Relaxed structures: amorphous SiO2/HfO2 with an oxide layer of 50% Nd and 50% Sm

Each slab has the added oxide between SiO2 below and HfO2 above. Learned potentials melted, quenched and relaxed it. DFT then relaxed only its middle, for up to 12 steps.

A slab (Hf24Nd4O108Si24Sm4), relaxed in r2SCAN:
164
Lattice="10.5 0 0 0 10.5 0 0 0 30" pbc="T T F"
O 7.487 4.775 5.467
O 4.785 4.361 5.576
O 6.222 2.207 5.739
O 2.153 3.563 5.936
O 9.976 4.324 5.9
O 9.567 6.902 5.932
Si 6.265 3.812 6.025
O 0.274 1.742 6.226
Si 8.825 5.439 6.23
O 1.538 8.068 6.152
O 9.984 9.557 6.321
O 6.051 10.086 6.299
O 8.296 1.01 6.393
Si 0.625 3.317 6.47
Si 3.409 4.463 6.459
O 2.889 5.972 6.481
O 4.306 8.141 6.556
Si 6.728 1.001 6.723
Si 10.488 8.053 6.67
Si 9.77 0.587 6.814
Si 2.859 7.511 6.921
Si 5.507 8.925 7.302
O 6.395 3.799 7.646
O 8.242 5.737 7.716
O 6.797 7.999 7.74
O 0.604 3.731 8.025
O 3.838 4.085 7.993
O 0.049 7.833 8.322
O 9.853 0.628 8.42
O 6.477 1.127 8.351
Si 7.15 6.618 8.533
O 2.609 7.785 8.504
O 4.895 9.647 8.621
Si 5.287 4.387 8.655
O 5.663 5.964 8.721
Si 0.1 2.236 9.022
Si 1.281 7.953 9.431
Si 5.795 0.171 9.452
O 1.339 1.805 9.897
O 9.33 2.81 9.912
O 7.682 7.13 9.986
O 5.385 3.736 10.093
O 1.353 9.263 10.316
O 6.873 9.776 10.281
O 4.817 1.071 10.414
O 1.33 6.644 10.459
Si 7.404 8.403 10.925
Si 5.491 2.453 11.03
O 7.03 2.033 11.142
Si 8.618 2.276 11.248
Nd 2.111 0.515 11.537
O 2.822 4.665 11.512
O 9.239 0.839 11.639
Si 2.304 6.189 11.652
O 3.67 7.131 11.732
O 8.757 8.678 11.783
O 6.291 7.949 12.077
O 4.761 2.841 12.382
O 8.764 3.326 12.463
Si 4.696 8.026 12.573
Si 9.334 10.022 12.558
Si 3.32 3.623 12.704
O 4.19 9.533 12.817
O 2.258 2.468 12.876
O 0.384 9.983 13.007
O 1.559 6.357 13.133
O 8.422 5.575 13.815
Si 8.567 3.93 13.939
O 3.815 4.653 13.88
O 8.34 10.043 13.86
O 4.935 7.413 14.108
Sm 7.54 7.738 14.307
Hf 10.476 5.968 14.437
O 10.026 3.866 14.672
O 9.767 7.794 14.674
O 7.455 3.172 14.85
Hf 3.197 6.208 14.918
O 2.54 0.515 14.951
Sm 4.251 9.497 15.149
Nd 0.682 9.579 15.212
O 2.556 8.142 15.412
O 1.537 5.382 15.574
Nd 7.859 0.883 15.721
O 3.998 2.689 15.808
O 6.559 9.254 15.995
Si 3.014 1.494 16.159
Sm 5.715 3.857 16.364
O 9.917 0.625 16.456
O 9.788 5.858 16.472
O 7.185 6.58 16.502
O 4.081 5.672 16.593
Nd 0.495 3.83 16.864
O 3.92 0.42 17.048
O 1.814 1.882 17.183
O 6.692 1.909 17.373
Si 8.538 6.19 17.39
Hf 6.739 8.307 17.802
O 8.639 7.591 18.219
O 8.334 4.892 18.33
O 5.094 7.332 18.423
O 1.954 4.783 18.497
O 8.178 10.038 18.523
Sm 0.064 0.797 18.644
O 5.206 4.423 18.555
Hf 3.749 5.784 18.593
O 1.758 9.734 18.66
O 5.36 9.786 18.825
Hf 3.359 0.576 19.008
O 10.245 2.995 19.088
Hf 6.699 0.888 19.155
O 4.872 1.782 19.691
O 2.046 1.847 19.828
O 3.169 7.341 20.044
O 7.366 2.555 20.063
Hf 8.712 4.07 20.125
O 6.899 7.874 20.09
Hf 1.595 3.744 20.188
O 10.376 7.621 20.242
Hf 8.698 8.779 20.24
Hf 5.479 3.603 20.33
Hf 4.965 8.432 20.292
Hf 1.521 8.6 20.33
O 3.551 4.596 20.61
O 3.482 9.929 20.719
O 10.395 10.148 20.68
O 10.481 4.829 20.813
O 6.955 4.951 20.794
O 7.14 10.317 20.846
O 1.725 3.677 22.393
O 5.227 3.674 22.391
O 8.722 3.675 22.39
O 1.729 8.927 22.397
O 5.223 8.925 22.39
O 8.724 8.924 22.393
O 1.724 0.954 22.589
O 5.223 0.953 22.59
O 8.724 0.951 22.587
O 1.725 6.205 22.587
O 5.225 6.202 22.585
O 8.725 6.204 22.587
Hf 3.474 5.09 22.873
Hf 6.974 5.09 22.874
Hf 10.474 5.092 22.875
Hf 3.473 10.339 22.879
Hf 6.972 10.34 22.875
Hf 10.474 10.341 22.878
Hf 1.724 2.427 23.977
Hf 5.224 2.427 23.978
Hf 8.723 2.428 23.975
Hf 1.726 7.676 23.979
Hf 5.225 7.677 23.975
Hf 8.725 7.677 23.978
O 3.475 3.722 24.349
O 10.471 3.724 24.349
O 6.972 8.973 24.35
O 3.472 1.28 24.404
O 6.974 1.282 24.4
O 10.473 1.282 24.402
O 6.974 3.724 24.351
O 3.476 6.529 24.4
O 6.975 6.531 24.399
O 10.476 6.531 24.402
O 3.478 8.972 24.355
O 10.473 8.973 24.353

A slab (Hf24Nd4O108Si24Sm4), relaxed in r2SCAN:
164
Lattice="10.5 0 0 0 10.5 0 0 0 29" pbc="T T F"
O 8.751 1.072 5.128
O 0.899 1.515 5.244
O 9.747 3.645 5.335
O 7.981 8.925 5.405
O 6.188 0.344 5.605
O 9.071 6.394 5.612
O 3.649 1.097 5.659
Si 9.928 2.061 5.715
Si 7.746 10.481 5.845
O 7.373 4.471 5.984
Si 8.949 4.845 6.117
Si 2.13 1.106 6.243
Si 8.864 7.868 6.287
O 10.311 8.581 6.366
Si 5.07 1.144 6.458
O 5.533 2.681 6.624
O 1.906 10.106 6.819
Si 6.373 3.944 7.135
O 9.815 1.931 7.344
O 2.064 2.247 7.376
O 8.029 0.079 7.451
O 5.334 5.141 7.475
Si 0.784 9.171 7.503
O 9.45 4.824 7.674
O 8.181 7.773 7.772
O 4.922 0.519 7.958
O 1.421 7.861 8.188
Si 9.256 0.728 8.283
O 7.304 3.575 8.428
O 10.433 10.126 8.515
O 3.167 4.187 8.625
Si 4.35 5.271 8.744
Si 2.384 2.801 8.84
O 3.718 6.763 8.823
Si 8.565 4.445 8.994
Si 7.87 7.454 9.3
Si 2.372 7.398 9.448
Si 4.725 0.999 9.492
O 0.982 3.038 9.535
O 8.058 5.871 9.636
O 3.322 1.778 9.661
O 8.829 1.102 9.778
O 6.367 7.858 9.801
O 5.948 1.908 10.042
O 9.236 3.674 10.212
O 5.01 5.088 10.188
O 8.902 8.273 10.233
O 2.549 8.806 10.216
O 4.671 10.261 10.498
O 1.946 6.332 10.604
Si 0.337 3.477 10.951
Si 3.551 9.423 11.301
Si 9.188 1.167 11.353
Si 6.043 7.958 11.404
Si 6.396 2.346 11.527
O 6.685 3.962 11.577
O 0.038 5.035 11.565
Si 5.464 5.071 11.728
O 10.394 2.143 11.814
O 1.945 3.791 11.779
Si 8.743 8.779 11.776
Si 1.622 5.419 11.933
O 4.525 8.227 11.876
O 9.484 10.196 11.938
O 6.365 6.454 12.012
O 7.127 8.973 12.046
O 7.825 1.728 12.059
O 2.718 10.286 12.37
Sm 8.545 5.431 12.527
O 5.412 1.989 12.714
O 9.291 7.631 12.736
O 4.364 4.874 12.838
O 1.7 6.058 13.37
Nd 3.489 2.685 13.81
Si 2.389 9.905 13.971
O 7.262 4.524 14.092
O 2.584 8.343 14.084
O 0.806 10.045 14.421
Nd 7.211 2.303 14.564
O 9.662 5.446 14.553
Sm 0.22 7.618 14.624
O 3.304 0.472 14.742
Sm 3.643 6.531 14.91
O 8.784 0.881 15.245
O 2.985 4.255 15.348
O 5.197 2.302 15.514
Hf 7.815 5.502 15.782
O 8.622 7.389 15.906
Hf 10.413 0.424 16.04
O 1.137 2.09 16.038
Nd 0.757 4.474 15.972
O 5.741 5.839 15.952
O 1.616 6.751 16.16
O 4.656 8.373 16.181
O 8.444 3.613 16.46
Nd 4.627 0.228 16.694
Sm 4.638 3.948 17.062
O 10.076 9.274 17.283
O 3.603 5.95 17.548
O 2.479 0.02 17.629
O 6.95 0.833 17.714
Hf 5.315 7.193 17.655
O 7.395 6.074 17.764
O 10.35 6.352 17.92
Hf 8.746 7.697 17.948
O 10.128 1.276 17.967
Hf 1.76 1.995 18.044
O 3.65 2.279 17.991
Hf 8.197 2.378 18.132
O 6.75 8.594 18.117
O 0.98 3.857 18.247
Hf 2.03 7.096 18.208
O 6.449 3.468 18.457
O 3.732 8.212 18.688
Hf 10.297 10.19 19.344
O 1.294 8.785 19.385
Hf 6.956 10.16 19.368
O 4.986 0.121 19.548
O 8.825 3.752 19.451
Hf 7.05 5.056 19.512
Hf 10.383 5.066 19.481
Hf 3.058 9.879 19.498
O 8.747 8.991 19.565
O 5.475 6.245 19.677
O 1.556 0.973 19.885
O 8.487 1.027 19.883
O 1.595 6.121 19.89
O 8.693 6.313 19.932
O 3.358 5.018 21.561
O 6.86 5.02 21.559
O 10.366 5.026 21.564
O 3.36 10.27 21.556
O 6.864 10.269 21.557
O 10.359 10.275 21.559
O 10.362 2.303 21.75
O 3.361 2.296 21.753
O 6.863 2.296 21.753
O 3.361 7.545 21.755
O 6.863 7.546 21.754
O 10.363 7.551 21.753
Hf 1.609 1.185 22.039
Hf 5.111 1.183 22.041
Hf 8.613 1.183 22.042
Hf 1.611 6.433 22.047
Hf 5.111 6.432 22.044
Hf 8.613 6.434 22.043
Hf 3.361 3.768 23.144
Hf 6.862 3.767 23.142
Hf 10.363 3.769 23.145
Hf 3.362 9.019 23.141
Hf 6.863 9.018 23.142
Hf 10.363 9.021 23.143
O 1.612 5.062 23.524
O 5.11 5.06 23.517
O 8.609 5.061 23.514
O 1.61 10.313 23.512
O 5.111 10.311 23.513
O 8.61 10.312 23.517
O 1.61 2.619 23.568
O 5.112 2.619 23.567
O 8.614 2.62 23.57
O 1.612 7.873 23.571
O 5.112 7.87 23.567
O 8.613 7.87 23.57

A slab (Hf24Nd4O108Si24Sm4), relaxed in r2SCAN:
164
Lattice="10.5 0 0 0 10.5 0 0 0 30" pbc="T T F"
O 8.5 3.417 5.224
O 6.526 1.433 5.742
Si 7.221 2.867 6.143
O 3.839 0.305 6.312
O 5.876 3.805 6.356
Si 9.366 3.855 6.613
Si 5.399 0.698 6.708
O 0.466 3.497 6.833
O 9.153 5.465 6.766
O 6.089 9.77 6.976
O 1.533 9.385 7.163
Si 2.679 0.043 7.459
O 8.234 2.994 7.495
O 3.312 3.668 7.456
O 7.688 7.738 7.554
O 1.906 1.447 7.691
Si 4.943 3.433 7.667
Si 1.785 3.06 7.758
O 5.182 1.82 7.899
Si 8.811 6.591 7.886
O 10.291 7.312 8.079
Si 6.584 8.789 8.143
Si 1.046 8.331 8.342
O 5.672 4.279 8.847
O 2.461 7.602 8.785
O 5.242 8.067 8.766
O 3.459 9.999 8.805
O 8.081 5.749 9.084
O 7.314 9.8 9.192
O 1.367 3.552 9.255
Si 3.756 8.474 9.337
O 0.505 9.265 9.556
Si 6.774 5.022 9.755
O 5.912 6.14 10.515
Si 0.947 3.517 10.792
O 7.354 3.917 10.77
Si 7.613 9.909 10.765
O 3.988 8.023 10.904
O 9.889 3.183 10.979
O 9.167 10.384 11.044
Si 0.091 9.606 11.122
O 7.39 8.465 11.337
O 6.499 0.458 11.374
O 1.982 2.454 11.423
O 1.181 4.947 11.521
Si 4.808 6.722 11.534
Si 8.56 3.646 11.804
O 1.248 0.003 11.868
O 3.85 0.612 11.878
O 3.705 5.538 11.87
Si 2.358 1.137 12.25
O 10.39 8.301 12.159
Si 5.349 0.374 12.484
Si 2.266 5.438 12.598
O 8.121 2.381 12.728
O 8.777 4.94 12.751
O 5.573 6.839 12.928
Nd 7.88 7.253 13.052
O 1.921 6.912 13.178
O 5.484 9.513 13.439
Si 0.582 7.751 13.592
O 5.504 1.319 13.833
O 2.313 1.643 13.831
O 2.412 4.393 13.845
Si 8.504 2.204 14.284
O 10.069 6.654 14.315
O 8.791 0.602 14.54
O 9.914 2.973 14.602
O 0.78 8.944 14.639
Sm 5.027 5.444 14.705
Si 2.713 3.028 14.763
O 7.271 5.749 14.769
Si 5.317 10.452 14.805
Hf 9.026 4.851 14.955
O 4.246 3.273 15.183
O 8.168 8.5 15.152
O 7.551 3.03 15.3
O 5.142 7.428 15.65
Si 8.152 10.035 15.622
O 4.018 10.315 15.663
Nd 0.741 0.798 15.773
O 6.602 0.008 15.867
O 1.811 2.805 16.058
O 1.907 6.699 16.592
Sm 7.007 7.035 16.714
Sm 0.043 7.773 16.715
Sm 3.47 8.29 16.733
O 9.045 5.647 16.765
O 5.733 5.032 16.915
O 9.162 10.161 16.872
Nd 5.73 2.701 16.959
O 1.681 9.735 17.063
O 4.348 1.328 18.443
Nd 2.026 5.137 18.383
O 4.092 6.639 18.511
O 0.216 1.025 18.622
O 7.158 8.967 18.646
O 7.218 1.075 18.671
O 7.206 3.75 18.735
O 0.065 3.774 18.693
O 4.009 3.837 18.653
O 0.029 6.426 18.65
O 7.276 6.311 18.816
O 0.096 8.967 18.88
O 3.757 9.258 18.852
Hf 9.009 5.094 19.047
Hf 1.81 10.223 19.042
Hf 5.509 5.19 19.081
Hf 8.963 10.394 19.05
Hf 5.566 10.435 19.218
O 2.154 1.321 20.212
Hf 0.339 2.511 20.209
Hf 3.824 2.534 20.224
Hf 7.297 2.472 20.331
O 2.065 6.605 20.26
Hf 3.779 7.706 20.288
Hf 7.264 7.715 20.349
Hf 0.266 7.578 20.356
O 9.037 1.346 20.467
O 8.992 6.53 20.602
O 5.496 6.581 20.616
O 5.553 1.302 20.681
O 2.035 3.765 20.673
O 5.531 3.864 20.741
O 8.975 3.857 20.735
O 1.937 9.082 20.74
O 8.87 9.142 20.722
O 5.534 9.096 20.767
O 0.254 2.704 22.417
O 3.751 2.697 22.418
O 7.248 2.701 22.421
O 3.753 7.949 22.409
O 0.252 7.954 22.418
O 7.253 7.952 22.414
O 0.251 5.231 22.615
O 3.752 5.223 22.605
O 7.254 5.227 22.608
O 0.254 10.48 22.604
O 3.754 10.475 22.612
O 7.255 10.48 22.607
Hf 1.999 4.112 22.9
Hf 5.502 4.108 22.899
Hf 9.003 4.115 22.902
Hf 2.003 9.363 22.896
Hf 5.504 9.362 22.896
Hf 9.004 9.363 22.896
Hf 0.254 1.447 23.998
Hf 3.753 1.446 24.002
Hf 7.254 1.446 24.002
Hf 0.253 6.701 24.003
Hf 3.754 6.696 23.993
Hf 7.254 6.699 23.997
O 2.002 0.297 24.425
O 5.506 0.299 24.423
O 9.004 0.298 24.424
O 1.999 2.74 24.374
O 5.498 2.741 24.378
O 9.005 2.739 24.372
O 5.503 5.55 24.419
O 2.005 5.55 24.426
O 9.001 5.551 24.431
O 2.005 7.991 24.369
O 5.502 7.991 24.367
O 9.002 7.993 24.37

A slab (Hf24Nd4O108Si24Sm4), relaxed in r2SCAN:
164
Lattice="10.5 0 0 0 10.5 0 0 0 29" pbc="T T F"
O 1.021 2.878 5.102
O 8.848 3.365 5.082
O 9.662 0.844 5.232
O 8.934 8.699 5.229
O 3.728 3.622 5.267
O 1.872 5.429 5.288
O 8.555 5.945 5.311
O 5.6 1.878 5.57
Si 10.038 2.383 5.621
O 6.349 4.383 5.563
Si 2.183 3.877 5.697
Si 7.954 4.515 5.828
O 3.03 7.819 5.916
Si 5.149 3.364 6.015
Si 9.135 7.288 6.03
Si 8.817 10.15 5.964
O 4.617 9.996 6.084
O 7.244 10.468 6.081
Si 1.817 6.752 6.244
O 0.26 7.228 6.208
Si 5.798 0.552 6.46
Si 4.233 8.568 6.751
O 5.679 7.827 6.946
O 10.024 2.492 7.249
O 2.139 3.711 7.318
O 8.171 4.303 7.443
O 8.223 7.359 7.389
O 9.385 9.998 7.465
O 4.959 3.397 7.643
O 2.187 6.271 7.755
O 5.723 0.973 8.042
Si 6.803 7.678 8.115
Si 9.48 3.697 8.191
O 0.044 4.913 8.294
O 3.749 8.803 8.265
O 1.15 9.013 8.262
Si 1.66 4.864 8.35
Si 10.202 9.527 8.746
Si 5.275 2.321 8.841
O 5.915 6.635 9.142
O 6.993 8.964 9.061
Si 2.462 8.812 9.262
O 10.35 0.337 9.658
O 6.424 2.989 9.799
O 9.222 3.515 9.797
O 2.271 4.553 9.783
O 9.711 8.326 9.773
O 4.179 1.847 9.879
O 2.983 7.43 10.034
Si 4.582 7.101 10.182
O 1.616 2.019 10.305
O 2.216 9.928 10.419
Si 1.046 0.567 10.74
Si 6.718 8.992 10.691
Sm 6.893 4.824 10.815
Si 1.991 3.428 10.913
O 9.376 5.921 10.877
O 5.204 8.381 10.94
O 4.651 5.683 10.975
Si 9.697 4.336 11.187
Si 9.305 7.582 11.183
O 7.661 7.762 11.281
O 6.851 10.427 11.311
Sm 5.381 1.588 11.743
O 0.669 3.984 11.701
O 3.246 3.453 11.912
O 0.462 0.609 12.21
O 8.602 3.838 12.241
Si 4.192 4.741 12.282
O 5.621 4.024 12.471
O 9.989 8.042 12.537
O 3.308 5.699 13.183
Nd 9.326 1.669 13.372
O 4.533 0.919 13.715
O 7.073 1.626 13.675
Si 5.744 1.566 14.611
O 0.645 6.003 14.638
Nd 10.338 8.239 14.887
Hf 2.614 5.907 15.039
O 0.033 2.654 15.142
O 5.434 3.068 15.138
O 9.934 0.183 15.265
O 4.621 5.918 15.492
O 5.896 0.503 15.82
O 8.768 6.947 15.777
Nd 4.027 9.597 15.826
O 2.316 7.706 15.932
Si 0.464 1.271 15.951
Sm 9.805 4.953 15.966
O 1.943 0.498 16.062
O 2.656 4.164 16.125
Hf 4.708 4.275 16.47
O 5.656 8.93 17.458
O 0.384 1.715 17.551
Nd 7.137 0.396 17.731
O 0.748 5.657 17.673
Sm 7.329 7.311 17.694
O 5.63 2.663 17.838
O 5.943 5.318 17.815
O 8.581 5.264 17.94
O 0.737 9.081 17.928
O 8.582 9.142 17.865
O 8.382 2.36 17.953
O 3.223 9.241 17.983
O 3 2.158 18.114
O 3.338 5.621 18.068
Hf 2.058 3.972 18.249
Hf 1.965 7.444 18.196
Hf 1.897 0.331 18.325
Hf 7.164 3.845 18.588
O 5.641 0.403 19.449
O 0.466 3.762 19.434
Hf 4.686 9.09 19.436
Hf 9.784 9.091 19.446
Hf 9.735 2.02 19.471
Hf 4.525 2.136 19.532
Hf 9.871 5.631 19.505
Hf 4.699 5.699 19.6
O 5.787 7.376 19.603
O 0.489 0.395 19.743
O 0.562 7.289 19.655
O 8.556 7.29 19.843
O 8.492 0.388 19.927
O 3.231 7.429 19.889
O 3.196 0.384 19.98
O 3.202 3.925 19.953
O 5.763 3.91 20.039
O 8.538 3.854 20.067
O 4.381 2.127 21.635
O 9.629 2.124 21.615
O 4.379 5.625 21.634
O 9.629 5.619 21.619
O 4.382 9.121 21.633
O 9.629 9.125 21.617
O 1.853 2.123 21.822
O 7.1 2.12 21.819
O 1.855 5.62 21.825
O 7.1 5.622 21.812
O 1.856 9.124 21.824
O 7.101 9.12 21.809
Hf 2.97 0.374 22.116
Hf 8.217 0.371 22.096
Hf 2.971 3.871 22.12
Hf 8.218 3.872 22.097
Hf 2.972 7.373 22.117
Hf 8.22 7.371 22.097
Hf 0.377 2.121 23.205
Hf 5.636 2.119 23.216
Hf 0.381 5.618 23.207
Hf 5.637 5.621 23.213
Hf 0.38 9.122 23.204
Hf 5.638 9.118 23.212
O 1.526 0.371 23.637
O 4.341 0.374 23.588
O 6.784 0.365 23.63
O 9.585 0.377 23.57
O 1.528 3.868 23.641
O 4.342 3.875 23.593
O 6.785 3.872 23.63
O 9.586 3.87 23.572
O 1.527 7.371 23.634
O 4.341 7.372 23.593
O 6.785 7.371 23.628
O 9.587 7.372 23.571

A slab (Hf24Nd4O108Si24Sm4), relaxed in r2SCAN:
164
Lattice="10.5 0 0 0 10.5 0 0 0 30" pbc="T T F"
O 0.058 4.29 5.468
O 0.013 8.662 5.46
O 8.322 10.027 5.539
O 9.067 2.102 5.577
O 1.52 6.485 5.711
O 8.272 7.332 5.734
O 2.605 4.09 5.833
O 2.578 8.879 5.8
O 6.614 1.457 5.858
O 8.034 4.657 5.931
Si 9.26 3.594 6.137
Si 9.034 8.709 6.11
Si 8.101 0.973 6.213
Si 1.323 4.971 6.208
Si 1.286 8.006 6.189
O 4.821 10.1 6.224
O 4.25 2.17 6.317
O 4.728 7.453 6.354
Si 5.319 1.043 6.713
Si 3.852 3.66 6.746
O 4.949 4.838 6.656
Si 8.076 6.075 6.738
Si 3.943 8.838 6.65
Si 5.199 6.271 7.36
O 6.773 6.34 7.622
O 9.126 8.83 7.734
O 8.233 0.871 7.836
O 9.481 3.463 7.755
O 1.112 4.947 7.836
O 9.29 6.03 7.819
O 1.049 8.034 7.801
O 3.565 8.89 8.229
O 5.707 0.946 8.304
O 3.523 3.583 8.306
Si 10.117 4.784 8.459
Si 10.39 8.672 8.737
O 4.507 6.543 8.808
Si 7.152 0.854 9.055
O 1.491 1.993 9.083
O 0.186 10.21 9.083
Si 3.934 7.931 9.477
Si 2.787 2.971 9.588
Si 0.775 0.855 10.017
O 10.024 4.698 10.034
O 10.092 7.754 9.99
O 7.222 10.034 9.983
O 7.541 2.019 10.118
O 5.207 8.437 10.322
O 3.949 2.329 10.545
O 2.192 4.196 10.488
O 2.662 8.035 10.484
O 10.099 1.621 10.834
O 7.81 7.696 10.889
Si 6.654 8.813 10.857
O 1.705 0.039 11.078
Si 8.61 1.999 11.35
Si 9.417 7.713 11.485
Si 9.744 4.656 11.603
Si 1.99 9.011 11.638
O 8.591 3.568 11.899
Si 2.111 4.288 12.105
O 9.526 6.174 12.115
O 0.538 8.322 12.119
Si 4.329 2.581 12.155
O 0.522 4.23 12.503
O 6.352 9.106 12.488
O 8.276 1.104 12.637
O 2.821 2.984 12.744
O 5.32 3.775 12.666
O 2.636 5.674 12.729
O 4.9 1.236 12.785
O 8.854 8.444 12.934
O 2.843 9.111 12.967
Si 7.33 8.266 13.534
O 6.754 6.832 13.923
Nd 0.842 6.707 13.97
Nd 4.571 5.642 14.125
Sm 4.62 9.938 14.122
Nd 6.839 2.326 14.158
Nd 9.729 10.327 14.234
O 7.49 9.129 14.897
O 4.162 8.061 15.276
O 0.358 8.538 15.304
O 4.032 3.796 15.42
O 5.68 0.956 15.491
O 8.651 1.133 15.508
O 2.457 6.007 15.594
O 9.578 6.189 15.589
O 0.529 3.548 15.792
O 7.499 3.865 15.819
Sm 7.184 7.144 16.312
O 5.298 6.007 16.388
Hf 2.359 3.969 16.5
Hf 9.352 4.329 16.626
Sm 7.23 0.159 16.928
Hf 3.597 7.13 16.915
Hf 10.477 7.493 16.972
Sm 5.469 3.855 17.288
O 8.924 8.567 17.548
O 5.974 8.78 17.498
O 0.56 5.516 17.556
O 3.279 2.471 17.695
O 1.805 8.018 17.722
O 8.129 5.686 17.763
O 3.342 5.164 17.884
O 6.778 2.161 18.179
O 3.722 9.995 18.538
O 9.614 3.557 18.657
O 8.497 0.296 18.953
O 5.695 5.523 19.169
O 3.922 7.476 19.262
Hf 3.874 1.446 19.368
Hf 5.379 8.867 19.388
Hf 8.245 2.251 19.464
Hf 2.269 8.977 19.534
Hf 0.414 5.389 19.564
O 9.621 6.925 19.566
Hf 7.564 5.87 19.656
O 7.115 7.861 19.727
Hf 8.977 8.957 19.656
Hf 3.792 5.242 19.861
O 0.375 9.462 19.941
O 5.557 0.244 20.147
O 4.506 3.354 20.056
O 2.322 0.788 20.281
O 1.894 4.136 20.262
O 1.71 6.715 20.358
O 7.343 3.929 20.509
O 7.933 1.384 21.358
O 0.029 1.859 21.527
O 2.901 9.159 21.505
O 10.253 5.093 21.579
O 8.014 6.17 21.704
O 4.597 5.385 21.82
O 8.186 9.001 21.76
O 5.502 8.759 21.901
Hf 1.39 0.208 22.101
Hf 1.105 3.553 22.066
Hf 6.089 3.866 22.087
Hf 6.531 0.104 22.169
O 5.394 1.944 22.242
Hf 0.997 6.815 22.323
O 0.539 8.784 22.438
O 2.417 2.104 22.593
Hf 6.668 7.288 22.849
Hf 9.088 1.789 23.012
O 7.722 3.284 23.133
O 2.033 5.01 23.072
Hf 8.877 5.097 23.229
Hf 3.876 8.924 23.304
O 6.599 5.36 23.535
O 2.58 7.338 23.53
Hf 9.261 9.068 23.47
O 10.409 0.34 23.622
Hf 3.887 5.597 23.635
O 7.911 0.246 23.677
Hf 4.003 1.695 23.674
O 10.185 3.478 23.654
O 9.96 6.757 23.715
O 5.195 0.005 23.795
O 2.682 10.487 23.834
O 4.334 3.645 24.149
O 4.965 7.31 24.068
O 7.727 8.046 24.242

A slab (Hf24Nd4O108Si24Sm4), relaxed in r2SCAN:
164
Lattice="10.5 0 0 0 10.5 0 0 0 29" pbc="T T F"
O 4.976 3.59 5.271
O 7.311 4.863 5.323
O 5.118 6.359 5.332
O 6.064 8.851 5.383
O 5.819 0.955 5.473
O 8.28 0.032 5.604
O 0.345 1.408 5.65
O 8.697 2.614 5.577
O 3.318 1.573 5.75
Si 5.746 4.946 5.788
Si 4.845 2.131 6.023
O 3.46 8.271 5.987
Si 6.719 10.214 6.008
Si 8.514 4.124 6.135
O 9.864 5.05 6.081
Si 5.002 7.804 6.061
Si 9.296 1.217 6.153
Si 1.825 1.175 6.327
O 1.703 10.051 6.333
O 1.164 7.209 6.538
Si 2.095 8.552 6.813
Si 0.31 5.913 7.112
O 5.679 4.941 7.42
O 5.481 2.404 7.533
O 1.847 2.175 7.615
O 7.958 3.794 7.632
O 6.62 9.999 7.645
O 5.318 7.782 7.661
O 9.252 0.925 7.783
O 1.253 4.799 7.845
Si 6.4 3.652 8.104
O 9.771 6.56 8.138
O 2.117 8.838 8.412
Si 1.799 3.466 8.594
Si 5.643 9.071 8.595
O 8.858 8.914 8.812
O 4.357 10.012 8.912
Si 8.92 0.031 9.111
Si 9.407 7.506 9.379
O 0.764 2.685 9.627
O 2.973 4.048 9.555
Si 2.935 9.603 9.61
O 6.485 3.508 9.716
O 6.17 8.651 10.015
O 10.3 0.148 10.059
O 2.325 0.542 10.107
O 7.816 0.538 10.109
O 8.068 6.781 10.109
Si 0.914 1.24 10.379
O 10.475 7.502 10.543
O 9.029 3.293 10.622
Si 7.435 3.296 11.025
Si 2.548 4.67 11.024
Si 7.022 7.711 10.955
O 3.007 8.722 10.964
O 0.897 4.683 11.057
O 2.97 6.18 11.339
Si 10.38 3.439 11.515
O 5.911 6.798 11.74
O 0.517 1.909 11.866
O 7.388 4.732 11.851
O 7.075 2.209 12.129
O 3.122 3.62 12.104
Si 2.842 7.606 12.139
O 7.869 8.492 12.07
Sm 9.573 6.3 12.183
Sm 8.535 0.337 12.298
Si 6.353 5.584 12.742
O 9.988 4.112 12.933
O 1.39 7.638 12.975
O 3.888 7.726 13.342
O 5.141 4.758 13.367
Si 3.836 3.739 13.59
O 10.167 9.577 13.834
O 7.252 6.26 13.877
O 7.096 10.492 13.981
O 4.416 2.382 14.149
Nd 6.15 8.475 14.052
Si 0.418 8.217 14.224
O 9.04 1.798 14.259
O 9.813 7.024 14.25
O 2.765 4.505 14.533
Nd 6.709 2.36 14.556
Nd 0.56 2.869 14.699
Nd 3.09 6.643 15.437
Sm 8.948 10.478 15.635
O 1.166 8.114 15.683
O 4.808 8.016 15.846
Sm 8.525 6.044 15.863
O 0.575 1.01 15.991
O 0.104 4.63 16.017
O 7.446 8.197 16.04
O 6.971 4.35 16.181
O 7.145 1.175 16.506
Hf 5.919 8.058 17.488
O 2.122 2.875 17.601
O 4.667 6.098 17.578
O 2.026 6.334 17.593
O 9.941 9.766 17.719
O 4.747 9.881 17.732
O 10.075 2.765 17.848
O 9.934 6.407 17.779
O 2.005 9.769 17.806
Hf 0.974 1.098 17.902
O 5.101 2.754 17.896
Hf 0.844 4.51 17.88
Hf 6.05 4.61 17.917
Hf 0.871 8.096 17.946
Hf 6.077 0.851 18.117
O 7.195 6.508 18.146
O 7.129 9.426 18.513
O 7.653 4.304 19.152
O 7.663 1.235 19.337
Hf 3.514 2.836 19.254
Hf 8.768 6.167 19.348
Hf 3.453 6.287 19.277
Hf 3.447 9.772 19.29
O 2.431 1.114 19.436
Hf 8.904 2.771 19.394
O 2.349 4.56 19.449
Hf 8.819 9.92 19.354
O 2.204 7.983 19.511
O 4.813 7.983 19.639
O 10.131 4.607 19.738
O 9.827 8.052 19.73
O 4.873 1.002 19.836
O 10.189 1.009 19.77
O 4.876 4.609 19.777
O 3.696 2.799 21.44
O 8.947 2.795 21.439
O 3.699 6.292 21.435
O 8.946 6.297 21.435
O 3.696 9.808 21.432
O 8.945 9.807 21.431
O 0.972 2.797 21.639
O 6.222 2.794 21.629
O 0.969 6.294 21.632
O 6.22 6.29 21.636
O 0.969 9.799 21.629
O 6.219 9.793 21.632
Hf 5.103 1.044 21.921
Hf 10.353 1.047 21.924
Hf 5.104 4.541 21.926
Hf 10.355 4.544 21.927
Hf 5.109 8.042 21.922
Hf 10.356 8.047 21.919
Hf 2.44 2.795 23.026
Hf 7.687 2.792 23.021
Hf 2.441 6.294 23.018
Hf 7.692 6.291 23.02
Hf 2.44 9.799 23.016
Hf 7.692 9.796 23.018
O 1.288 1.044 23.45
O 3.729 1.047 23.394
O 6.536 1.044 23.447
O 8.979 1.044 23.396
O 3.731 4.546 23.398
O 8.979 4.546 23.395
O 1.294 8.047 23.441
O 3.733 8.048 23.388
O 6.544 8.042 23.447
O 8.983 8.048 23.388
O 1.291 4.548 23.453
O 6.539 4.54 23.451
